Relaxed structures from a DFT study of these cases:
- Al on In's site near the interface of amorphous Al2O3 on amorphous In3GaZn2O8
- Al on In's site with added H near the interface of amorphous Al2O3 on amorphous In3GaZn2O8

They can include metastable forms and reference structures, such as a clean host or a free molecule. Learned potentials proposed many of the starting structures, and made any amorphous part.

A periodic cell (Al53Ga10In29O158Zn20), relaxed in r2SCAN:
270
Lattice="11 0 0 0 11 0 0 0 26.1985" pbc="T T T"
O 7.541 9.478 0.247
O 0.34 10.087 0.203
In 8.235 3.527 0.402
O 5.522 7.168 0.638
In 2.533 3.718 0.672
Zn 3.602 0.345 0.768
Zn 6.984 0.266 0.799
O 9.232 5.186 0.996
Ga 5.705 5.266 1.06
In 3.443 7.457 1.104
In 9.404 9.127 1.08
O 5.958 3.185 1.173
O 1.302 7.744 1.155
O 3.828 5.214 1.429
In 0.094 6.028 1.415
Zn 0.02 2.329 1.691
O 9.134 2.251 1.739
O 3.253 9.695 1.742
O 3.272 2.015 1.944
Zn 1.312 9.765 1.968
O 1.004 3.931 2.279
O 5.899 0.129 2.402
O 9.448 7.486 2.381
O 8.868 10.55 2.549
O 0.846 0.743 2.685
O 6.536 5.641 2.739
Zn 8.467 5.722 2.704
In 5.309 2.101 2.819
O 3.904 7.268 3.167
Zn 4.059 5.201 3.433
Ga 2.356 1.499 3.526
Zn 8.828 2.707 3.559
O 0.571 6.482 3.609
O 0.245 9.382 3.627
In 4.243 9.46 3.567
Ga 10.253 0.001 3.693
O 9.399 4.496 4.033
O 7.115 1.934 4.06
Ga 10.203 7.715 4.088
In 7.259 10.684 4.107
O 4.71 3.562 4.189
O 6.121 8.96 4.207
O 3.73 0.446 4.286
In 0.617 4.41 4.313
Zn 2.311 7.106 4.345
In 6.397 6.919 4.501
O 10.028 1.547 4.663
O 2.612 5.252 4.849
O 1.741 2.545 4.914
O 8.53 7.147 4.963
O 2.902 8.781 5.194
O 9.021 10.159 5.329
Zn 1.124 9.488 5.398
In 6.279 3.054 5.625
O 6.844 5.101 5.682
O 10.837 8.059 5.889
O 4.949 6.938 6.041
Zn 4.589 0.47 6.056
In 8.951 5.027 6.072
O 6.639 0.353 6.246
In 3.073 3.818 6.216
O 0.102 4.811 6.323
In 8.926 1.007 6.404
Zn 0.964 1.59 6.506
O 4.554 2.344 6.573
O 8.041 3.029 6.8
In 8.881 8.423 6.756
O 1.157 10.664 6.873
Zn 0.389 6.548 7.079
In 3.89 8.335 7.065
Zn 5.696 5.627 7.199
O 10.394 1.94 7.575
O 9.367 6.445 7.647
O 4.594 10.296 7.615
O 2.088 2.699 7.739
O 7.13 8.857 7.726
O 1.781 7.769 7.826
O 4.183 4.624 8.026
Al 6.52 10.629 8.039
Ga 0.94 9.465 8.224
O 8.27 0.297 8.352
In 4.063 2.471 8.657
In 7.968 2.43 8.823
O 10.197 9.14 8.821
O 6.024 1.556 8.874
O 6.63 5.764 8.855
In 0.372 2.951 9.103
O 4.343 7.944 9.133
Zn 8.596 5.56 9.211
In 6.577 7.896 9.569
O 9.328 3.811 9.681
Zn 2.299 7.514 9.779
O 1.921 9.644 9.788
In 4.09 10.068 9.837
O 6.208 10.023 9.866
O 3.378 1.047 10.026
In 4.776 5.293 10.025
In 9.322 10.926 10.128
O 10.902 1.229 10.31
Ga 10.167 7.982 10.342
O 1.842 3.718 10.354
O 8.521 7.163 10.397
Zn 1.588 0.402 10.643
O 4.687 3.285 10.627
O 0.556 6.854 10.558
O 8.012 1.55 10.865
Zn 5.98 1.654 10.88
O 3.198 6.349 11.058
O 5.982 6.513 11.268
Ga 3.053 2.753 11.516
O 9.914 9.45 11.525
In 1.444 5.294 11.809
In 9.178 2.922 11.895
O 3.757 9.566 11.984
Zn 7.814 6.423 12.14
O 2.119 1.316 12.287
In 4.519 7.52 12.327
O 10.835 3.982 12.371
O 5.34 1.264 12.648
O 7.931 4.527 12.567
O 2.943 4.084 12.796
O 6.236 8.65 12.765
Zn 5.507 10.389 12.856
O 10.018 1.39 13.283
Ga 9.917 8.932 13.302
O 8.691 7.546 13.514
Ga 0.841 1.456 13.561
In 2.459 9.488 13.629
O 0.632 8.394 13.73
O 0.906 5.672 13.97
O 3.382 7.56 14.002
Al 10.945 4.234 14.099
Ga 5.906 2.042 14.205
O 5.677 3.887 14.242
Al 7.514 4.229 14.259
Zn 3.849 4.492 14.348
O 7.718 2.421 14.428
In 7.153 8.571 14.607
O 1.33 10.983 14.56
O 0.931 2.904 14.694
O 6.375 10.549 14.697
O 9.398 9.916 14.814
Al 0.758 7.09 14.923
O 9.435 4.52 14.971
In 9.139 1.074 15.203
O 7.266 5.711 15.338
O 3.064 9.416 15.717
O 10.213 7.263 15.842
Al 3.634 7.662 15.846
O 5.244 1.607 15.938
O 4.047 5.79 15.881
Al 8.967 5.982 15.909
O 5.616 7.713 15.946
O 1.915 6.898 16.208
Al 6.147 0.109 16.327
O 3.001 3.549 16.262
Al 9.773 8.965 16.31
Al 1.818 10.556 16.262
Al 5.764 5.883 16.379
Al 1.214 2.668 16.452
O 8.082 8.49 16.635
O 10.38 2.091 16.66
Al 2.374 5.213 16.686
O 7.839 0.421 16.809
O 2.036 1.178 16.881
O 0.282 9.75 16.934
Al 4.533 2.906 16.951
O 0.644 4.329 17.03
O 5.726 4.215 17.22
Al 9.774 3.601 17.392
O 5.488 9.875 17.402
O 8.884 5.183 17.494
Al 6.53 8.301 17.493
O 8.032 2.915 17.828
O 3.837 7.78 17.861
O 6.615 6.439 17.961
Al 7.261 4.494 18.102
O 2.579 10.298 18.218
Al 4.07 9.435 18.343
Al 7.913 1.265 18.356
O 2.539 5.329 18.444
O 4.194 2.075 18.451
Al 2.532 1.177 18.713
Al 0.822 9.66 18.676
O 1.422 2.608 18.846
Al 2.69 6.991 18.947
Al 1.095 4.403 19.082
O 6.454 0.651 19.163
O 10.184 3.528 19.184
O 1.313 8.038 19.161
O 6.804 8.584 19.25
O 10.136 9.132 19.276
O 9.316 0.927 19.382
O 0.024 5.791 19.44
O 0.768 0.24 19.578
Al 10.877 1.891 19.559
Al 7.195 6.85 19.691
O 7.487 4.79 19.863
Al 10.648 7.477 19.909
Al 5.059 1.602 19.965
Al 9.419 5.077 19.961
O 8.907 6.85 20.039
O 4.506 9.411 20.14
Al 6.356 10.044 20.285
Al 9.461 10.391 20.27
O 3.336 0.935 20.401
O 3.4 6.824 20.552
O 1.803 4.362 20.917
O 5.906 6.442 20.87
O 5.89 2.892 20.966
O 7.947 10.253 21.071
O 0.409 1.939 21.3
Al 6.11 4.69 21.321
Al 4.795 7.817 21.293
O 5.548 0.422 21.386
Al 0.926 0.225 21.483
Al 3.773 10.541 21.48
O 9.82 4.667 21.638
O 0.132 7.464 21.626
O 2.061 9.867 21.559
Al 2.914 5.543 21.654
O 10.386 10.432 21.753
O 6.13 8.837 21.973
Al 1.343 3.137 22.103
O 4.334 4.62 22.215
Al 6.473 1.736 22.305
Al 1.676 8.191 22.398
Al 0.085 5.789 22.538
O 3.596 8.289 22.593
O 8.139 2.321 22.691
Al 7.521 9.611 22.657
O 7.153 4.888 22.835
O 1.857 6.337 22.825
O 2.74 2.449 23.008
Al 8.795 4.127 22.985
O 3.959 10.943 23.299
O 0.995 0.454 23.448
O 0.607 4.071 23.36
Al 10.403 10.008 23.443
Al 4.11 3.445 23.529
O 8.931 8.913 23.477
O 7.002 0.111 23.577
O 5.557 2.431 23.694
O 9.773 5.91 23.769
Al 2.633 0.896 23.887
O 0.712 8.835 23.864
O 4.951 6.432 24.115
Al 4.1 7.91 24.222
Al 8.504 1.513 24.255
Al 6.503 5.766 24.252
Al 9.19 7.394 24.43
Al 5.384 10.806 24.357
O 9.797 0.335 24.57
O 9.31 3.374 24.608
O 5.344 9.102 24.826
O 7.501 7.116 24.866
Al 0.038 3.847 24.993
O 3.966 3.397 25.315
Al 0.505 0.622 25.356
O 2.773 8.064 25.352
O 2.326 0.66 25.566
Al 5.648 2.596 25.605
O 6.544 4.6 25.588
Al 0.98 8.426 25.628
O 7.432 1.797 25.656
O 5.159 0.775 25.829
O 10.223 7.793 25.794
Al 6.5 8.218 25.849
O 0.402 2.328 25.906
O 1 4.952 25.982

A periodic cell (Al53Ga10In29O158Zn20), relaxed in HSE06:
270
Lattice="11 0 0 0 11 0 0 0 26.1985" pbc="T T T"
O 0.341 10.069 0.216
O 7.543 9.462 0.263
In 8.248 3.523 0.412
O 5.523 7.185 0.626
In 2.573 3.735 0.683
Zn 6.947 0.234 0.804
Zn 3.598 0.339 0.772
O 9.246 5.175 1.026
Ga 5.734 5.299 1.061
In 3.455 7.467 1.11
O 1.309 7.708 1.149
In 9.389 9.096 1.105
O 5.989 3.185 1.162
O 3.861 5.221 1.426
In 0.109 6 1.436
O 9.166 2.269 1.745
Zn 0.05 2.351 1.675
O 3.26 9.684 1.766
O 3.293 2.016 1.944
Zn 1.317 9.751 1.975
O 1.033 3.954 2.291
O 5.895 0.12 2.436
O 9.478 7.482 2.418
O 8.885 10.505 2.597
O 0.864 0.757 2.675
Zn 8.476 5.726 2.727
In 5.354 2.103 2.796
O 6.538 5.683 2.758
O 3.921 7.267 3.166
Zn 4.117 5.175 3.425
Ga 2.376 1.506 3.524
Zn 8.867 2.689 3.578
O 0.585 6.488 3.639
In 4.264 9.451 3.584
Ga 10.294 0.02 3.663
O 0.275 9.401 3.666
O 7.144 1.914 4.035
O 9.427 4.492 4.044
Ga 10.215 7.726 4.13
O 4.764 3.527 4.166
O 6.129 8.951 4.233
In 7.272 10.685 4.174
O 3.665 0.394 4.319
In 0.642 4.421 4.33
Zn 2.336 7.091 4.332
In 6.43 6.918 4.583
O 10.031 1.504 4.678
O 1.768 2.564 4.905
O 2.671 5.25 4.851
O 8.538 7.161 5.005
O 2.983 8.707 5.247
Zn 1.201 9.446 5.417
O 8.959 10.164 5.453
In 6.32 2.977 5.62
O 6.857 5.042 5.687
O 10.834 8.09 5.921
Zn 4.535 0.5 6.078
In 8.961 5.017 6.069
O 6.569 0.415 6.239
In 3.091 3.852 6.234
O 0.104 4.847 6.32
O 5.21 6.982 6.302
In 8.991 1.031 6.489
Zn 1.084 1.552 6.51
O 4.554 2.4 6.579
O 8.113 3.003 6.772
In 8.851 8.458 6.818
O 1.311 10.631 6.879
Zn 0.37 6.58 7.09
In 3.964 8.341 7.127
Zn 5.831 5.479 7.322
O 10.538 1.831 7.573
O 9.31 6.458 7.64
O 2.105 2.766 7.735
O 4.585 10.329 7.652
O 1.807 7.767 7.854
O 7.156 8.975 7.912
O 4.162 4.679 8.072
Al 6.479 10.794 8.069
Ga 0.957 9.467 8.222
O 8.206 0.449 8.381
In 4.018 2.49 8.669
O 5.943 1.576 8.838
In 7.724 2.751 8.848
O 10.197 9.175 8.78
O 6.805 4.793 8.915
In 0.35 2.952 9.09
Zn 8.629 5.573 9.239
O 4.383 8.064 9.214
O 9.425 3.819 9.668
Zn 2.282 7.512 9.793
In 6.568 8.198 9.774
O 1.864 9.643 9.828
In 4.005 10.133 9.838
O 3.264 1.063 9.983
In 4.821 5.18 10.05
O 6.132 10.245 10.011
In 9.264 0.066 10.096
O 8.482 7.222 10.346
Ga 10.145 8.061 10.321
O 10.859 1.289 10.373
O 1.798 3.735 10.357
O 0.516 6.911 10.593
Zn 1.515 0.41 10.673
O 4.631 3.218 10.663
O 7.962 1.68 10.83
Zn 5.962 1.534 10.87
O 3.207 6.312 11.022
O 5.996 6.561 11.063
Ga 2.983 2.775 11.522
O 9.83 9.521 11.492
In 9.205 2.962 11.843
In 1.412 5.309 11.797
O 3.731 9.562 12.002
Zn 7.829 6.437 12.102
In 4.475 7.508 12.245
O 2.097 1.331 12.301
O 10.833 3.997 12.386
O 7.936 4.563 12.562
O 5.359 1.222 12.673
O 6.212 8.569 12.707
O 2.914 4.118 12.793
Zn 5.48 10.341 12.874
O 10.016 1.435 13.306
Ga 9.902 8.985 13.277
O 8.675 7.599 13.469
Ga 0.837 1.46 13.59
In 2.452 9.459 13.646
O 0.609 8.405 13.718
O 0.878 5.688 13.95
O 3.417 7.547 13.98
Al 10.946 4.235 14.107
Ga 5.896 2.072 14.185
O 5.675 3.911 14.219
Al 7.524 4.239 14.249
Zn 3.835 4.492 14.345
O 7.701 2.437 14.44
In 7.115 8.5 14.585
O 1.348 10.976 14.561
O 0.937 2.914 14.714
O 6.348 10.448 14.696
O 9.416 9.948 14.805
Al 0.734 7.093 14.911
O 9.432 4.523 14.968
In 9.13 1.1 15.199
O 7.271 5.716 15.338
O 3.044 9.384 15.716
O 10.192 7.263 15.827
Al 3.626 7.636 15.836
O 5.247 1.588 15.91
O 4.044 5.776 15.894
Al 8.968 5.966 15.923
O 5.611 7.688 15.947
O 1.907 6.872 16.179
Al 6.143 0.08 16.3
O 3.006 3.538 16.274
Al 9.76 8.971 16.28
Al 1.812 10.54 16.265
Al 5.764 5.863 16.383
Al 1.212 2.662 16.471
O 8.071 8.492 16.61
O 10.375 2.091 16.66
Al 2.374 5.201 16.696
O 7.823 0.432 16.786
O 2.03 1.164 16.884
Al 4.54 2.883 16.944
O 0.274 9.733 16.933
O 0.646 4.319 17.048
O 5.738 4.194 17.211
Al 9.777 3.586 17.415
O 5.487 9.862 17.397
O 8.888 5.165 17.5
Al 6.532 8.289 17.484
O 8.04 2.905 17.849
O 3.827 7.766 17.859
O 6.62 6.42 17.957
Al 7.264 4.481 18.106
O 2.577 10.284 18.21
Al 7.912 1.248 18.348
Al 4.069 9.419 18.336
O 4.205 2.052 18.444
O 2.532 5.325 18.45
Al 2.538 1.163 18.709
Al 0.818 9.644 18.672
O 1.424 2.594 18.841
Al 2.691 6.983 18.955
Al 1.092 4.392 19.085
O 6.462 0.635 19.165
O 10.194 3.516 19.199
O 1.313 8.025 19.163
O 6.797 8.563 19.242
O 10.142 9.118 19.284
O 9.325 0.911 19.367
O 0.023 5.778 19.451
O 0.771 0.223 19.579
Al 10.885 1.875 19.561
Al 7.194 6.832 19.689
O 7.486 4.784 19.865
Al 10.649 7.466 19.914
Al 5.069 1.584 19.964
Al 9.42 5.07 19.968
O 8.908 6.838 20.033
O 4.505 9.399 20.134
Al 6.357 10.027 20.281
Al 9.47 10.384 20.267
O 3.346 0.921 20.392
O 3.408 6.81 20.555
O 1.811 4.35 20.921
O 5.91 6.429 20.875
O 5.893 2.88 20.974
O 7.953 10.24 21.058
O 0.426 1.925 21.298
Al 6.113 4.679 21.334
Al 4.8 7.808 21.293
O 5.553 0.413 21.383
Al 0.931 0.21 21.48
Al 3.78 10.532 21.474
O 9.818 4.664 21.644
O 0.135 7.455 21.628
O 2.068 9.859 21.567
Al 2.918 5.533 21.66
O 10.387 10.429 21.752
O 6.134 8.837 21.956
Al 1.347 3.13 22.105
O 4.335 4.609 22.23
Al 6.484 1.724 22.31
Al 1.677 8.181 22.402
Al 0.084 5.783 22.536
O 3.598 8.278 22.593
Al 7.524 9.612 22.645
O 8.143 2.326 22.706
O 7.154 4.883 22.846
O 1.856 6.328 22.822
O 2.736 2.442 23.023
Al 8.803 4.137 23
O 3.961 10.943 23.29
O 0.993 0.437 23.447
O 0.605 4.064 23.357
Al 10.408 10.005 23.441
Al 4.116 3.425 23.535
O 8.931 8.918 23.469
O 7.002 0.109 23.562
O 5.559 2.409 23.7
O 9.77 5.914 23.763
Al 2.628 0.878 23.882
O 0.707 8.822 23.869
O 4.963 6.447 24.117
Al 4.102 7.917 24.224
Al 8.523 1.526 24.264
Al 6.509 5.773 24.257
Al 5.388 10.816 24.342
Al 9.197 7.402 24.424
O 9.803 0.33 24.568
O 9.323 3.373 24.618
O 5.349 9.113 24.815
O 7.508 7.128 24.854
Al 0.06 3.818 24.994
O 3.985 3.387 25.321
Al 0.51 0.596 25.358
O 2.779 8.066 25.361
O 2.331 0.626 25.557
Al 5.664 2.584 25.608
O 6.57 4.629 25.608
Al 0.976 8.417 25.636
O 7.443 1.797 25.657
O 5.172 0.762 25.834
O 10.213 7.8 25.798
Al 6.501 8.223 25.831
O 0.412 2.3 25.895
O 1.012 4.912 25.997

A periodic cell (Al53Ga10In29O158Zn20), relaxed in HSE06:
270
Lattice="11 0 0 0 11 0 0 0 26.1985" pbc="T T T"
O 7.544 9.464 0.238
O 0.336 10.074 0.193
In 8.24 3.515 0.403
O 5.514 7.179 0.619
In 2.562 3.709 0.688
Zn 3.609 0.334 0.763
Zn 6.974 0.252 0.766
O 9.254 5.151 1.007
Ga 5.718 5.284 1.05
In 3.443 7.46 1.089
O 1.304 7.719 1.124
In 9.398 9.105 1.062
O 5.985 3.177 1.159
O 3.849 5.205 1.422
In 0.101 6.011 1.389
O 9.14 2.247 1.736
Zn 0.03 2.299 1.676
O 3.259 9.682 1.751
O 3.295 1.994 1.955
Zn 1.315 9.761 1.955
O 1.035 3.883 2.278
O 9.479 7.468 2.346
O 5.926 0.141 2.389
O 8.888 10.511 2.549
O 0.859 0.722 2.697
O 6.55 5.659 2.725
Zn 8.489 5.702 2.711
In 5.346 2.096 2.799
O 3.885 7.252 3.142
Zn 4.067 5.172 3.426
Ga 2.375 1.474 3.534
Zn 8.835 2.656 3.567
O 0.579 6.437 3.57
O 0.262 9.359 3.626
In 4.221 9.42 3.585
Ga 10.263 10.968 3.692
O 9.412 4.452 4.03
Ga 10.23 7.688 4.048
O 7.115 1.899 4.087
In 7.265 10.652 4.08
O 4.746 3.535 4.164
O 6.117 8.939 4.158
O 3.717 0.392 4.304
In 0.63 4.378 4.293
Zn 2.312 7.059 4.324
In 6.419 6.91 4.496
O 10.026 1.494 4.677
O 2.625 5.207 4.846
O 1.75 2.515 4.924
O 8.545 7.119 4.905
O 2.893 8.723 5.197
O 9.01 10.127 5.327
Zn 1.13 9.453 5.41
In 6.275 3.052 5.619
O 6.863 5.085 5.683
O 10.846 8.01 5.854
O 4.973 6.926 6.02
Zn 4.606 0.464 6.069
In 8.967 4.963 6.057
O 6.651 0.282 6.245
In 3.048 3.79 6.235
O 0.114 4.785 6.289
In 8.909 0.971 6.409
Zn 0.949 1.574 6.532
O 4.558 2.343 6.582
In 8.905 8.359 6.688
O 8.04 2.994 6.778
O 1.137 10.639 6.873
Zn 0.386 6.516 7.071
In 3.872 8.274 7.055
Zn 5.701 5.613 7.192
O 10.365 1.922 7.588
O 9.365 6.398 7.608
O 4.636 10.211 7.566
O 7.178 8.743 7.677
O 2.072 2.702 7.767
O 1.764 7.755 7.825
Al 6.569 10.452 7.948
O 4.155 4.639 8.015
Ga 0.938 9.461 8.239
O 8.227 0.277 8.356
In 4.057 2.505 8.682
In 7.983 2.429 8.818
O 10.2 9.146 8.837
O 6.611 5.747 8.861
O 6.031 1.797 8.98
In 0.344 2.936 9.119
O 4.353 7.894 9.105
Zn 8.591 5.555 9.197
In 6.58 7.849 9.547
O 9.329 3.808 9.67
Zn 2.262 7.537 9.793
O 1.953 9.625 9.776
In 4.127 10.034 9.784
O 6.226 9.962 9.771
O 3.436 0.978 9.935
In 4.721 5.344 10.003
In 9.332 10.951 10.12
O 10.961 1.175 10.265
O 1.746 3.804 10.371
O 8.506 7.148 10.395
Ga 10.125 8.013 10.357
Zn 1.679 0.425 10.621
O 0.516 6.9 10.592
O 4.556 3.362 10.673
O 8.057 1.559 10.876
Zn 5.954 1.775 10.922
O 3.162 6.385 11.066
O 5.95 6.527 11.26
O 9.858 9.466 11.538
Ga 2.951 2.925 11.563
In 1.36 5.378 11.837
In 9.155 2.934 11.938
O 3.745 9.582 11.991
Zn 7.784 6.441 12.156
O 2.124 1.421 12.256
In 4.499 7.537 12.319
O 10.806 3.986 12.404
O 7.923 4.543 12.608
O 5.402 1.277 12.671
O 6.203 8.649 12.797
O 2.863 4.214 12.854
Zn 5.489 10.399 12.873
O 10.041 1.418 13.318
Ga 9.896 8.957 13.317
O 8.661 7.583 13.531
Ga 0.867 1.49 13.565
In 2.461 9.463 13.646
O 0.612 8.427 13.764
O 0.805 5.725 13.962
O 3.39 7.559 14.011
Al 10.928 4.243 14.128
Ga 5.922 2.041 14.24
O 5.674 3.884 14.271
Al 7.508 4.236 14.295
Zn 3.859 4.512 14.373
O 1.395 0.013 14.537
O 7.728 2.433 14.45
In 7.126 8.584 14.626
O 0.94 2.928 14.717
O 6.36 10.555 14.723
O 9.403 9.95 14.829
O 9.431 4.516 15.029
Al 0.725 7.114 14.95
In 9.153 1.097 15.22
O 7.265 5.71 15.373
O 3.05 9.406 15.728
O 4.048 5.8 15.914
Al 8.96 5.99 15.943
O 10.189 7.285 15.872
Al 3.625 7.659 15.858
O 5.256 1.615 15.965
O 5.614 7.715 15.964
O 1.907 6.886 16.201
O 3.008 3.558 16.282
Al 9.758 8.992 16.317
Al 1.822 10.568 16.255
Al 6.156 0.116 16.353
Al 5.762 5.891 16.409
Al 1.217 2.68 16.476
O 8.066 8.524 16.639
O 10.385 2.106 16.671
Al 2.375 5.216 16.708
O 7.847 0.444 16.817
O 2.037 1.184 16.885
O 0.282 9.765 16.927
Al 4.537 2.916 16.97
O 0.648 4.34 17.043
O 5.728 4.225 17.246
Al 9.779 3.617 17.395
O 5.487 9.88 17.416
O 8.892 5.199 17.531
Al 6.526 8.308 17.504
O 8.041 2.933 17.837
O 3.825 7.786 17.868
O 6.62 6.447 17.974
Al 7.266 4.506 18.117
O 2.578 10.308 18.218
Al 4.063 9.439 18.343
Al 7.918 1.283 18.363
O 4.192 2.082 18.463
O 2.532 5.339 18.46
Al 2.534 1.182 18.715
Al 0.823 9.67 18.669
O 1.424 2.615 18.839
Al 2.683 7 18.957
Al 1.087 4.41 19.088
O 6.457 0.666 19.16
O 10.197 3.54 19.188
O 1.31 8.05 19.162
O 6.795 8.583 19.258
O 10.138 9.142 19.268
O 9.323 0.941 19.381
O 0.026 5.803 19.446
O 0.767 0.245 19.575
Al 10.883 1.899 19.558
Al 7.195 6.854 19.703
O 7.486 4.802 19.874
Al 10.648 7.488 19.91
Al 5.061 1.607 19.971
Al 9.422 5.091 19.954
O 8.909 6.861 20.038
O 4.502 9.418 20.137
Al 6.353 10.051 20.283
Al 9.47 10.404 20.262
O 3.337 0.939 20.401
O 3.404 6.828 20.554
O 1.804 4.368 20.922
O 5.908 6.447 20.881
O 5.891 2.899 20.973
O 7.952 10.259 21.054
O 0.423 1.942 21.295
Al 6.113 4.695 21.332
Al 4.798 7.826 21.289
O 5.552 0.431 21.379
Al 0.932 0.229 21.479
Al 3.773 10.545 21.473
O 9.824 4.674 21.629
O 0.134 7.471 21.623
O 2.064 9.871 21.558
Al 2.917 5.548 21.657
O 10.389 10.441 21.744
O 6.129 8.856 21.957
Al 1.345 3.144 22.104
O 4.332 4.624 22.226
Al 6.482 1.742 22.306
Al 1.677 8.195 22.392
Al 0.084 5.792 22.524
O 3.596 8.293 22.587
Al 7.522 9.626 22.639
O 8.143 2.339 22.691
O 7.155 4.893 22.842
O 1.852 6.343 22.818
O 2.737 2.459 23.019
Al 8.809 4.157 22.991
O 3.96 10.954 23.285
O 1.001 0.458 23.438
O 0.601 4.075 23.357
Al 10.399 10.005 23.428
Al 4.114 3.442 23.534
O 8.926 8.918 23.456
O 7 0.119 23.556
O 5.558 2.429 23.693
O 9.757 5.913 23.743
Al 2.635 0.897 23.881
O 0.711 8.842 23.855
O 4.959 6.449 24.112
Al 8.528 1.539 24.245
Al 4.102 7.921 24.214
Al 6.504 5.772 24.253
Al 5.388 10.817 24.333
Al 9.187 7.401 24.406
O 9.801 0.334 24.549
O 9.321 3.376 24.607
O 5.346 9.115 24.809
O 7.503 7.124 24.853
Al 0.056 3.815 24.992
Al 0.512 0.6 25.336
O 3.976 3.387 25.32
O 2.777 8.07 25.344
O 2.332 0.637 25.554
O 7.443 1.801 25.637
Al 5.658 2.589 25.599
O 6.555 4.62 25.598
Al 0.979 8.425 25.614
O 5.169 0.769 25.816
O 10.221 7.795 25.766
Al 6.494 8.221 25.828
O 0.399 2.295 25.892
O 1.015 4.907 25.992
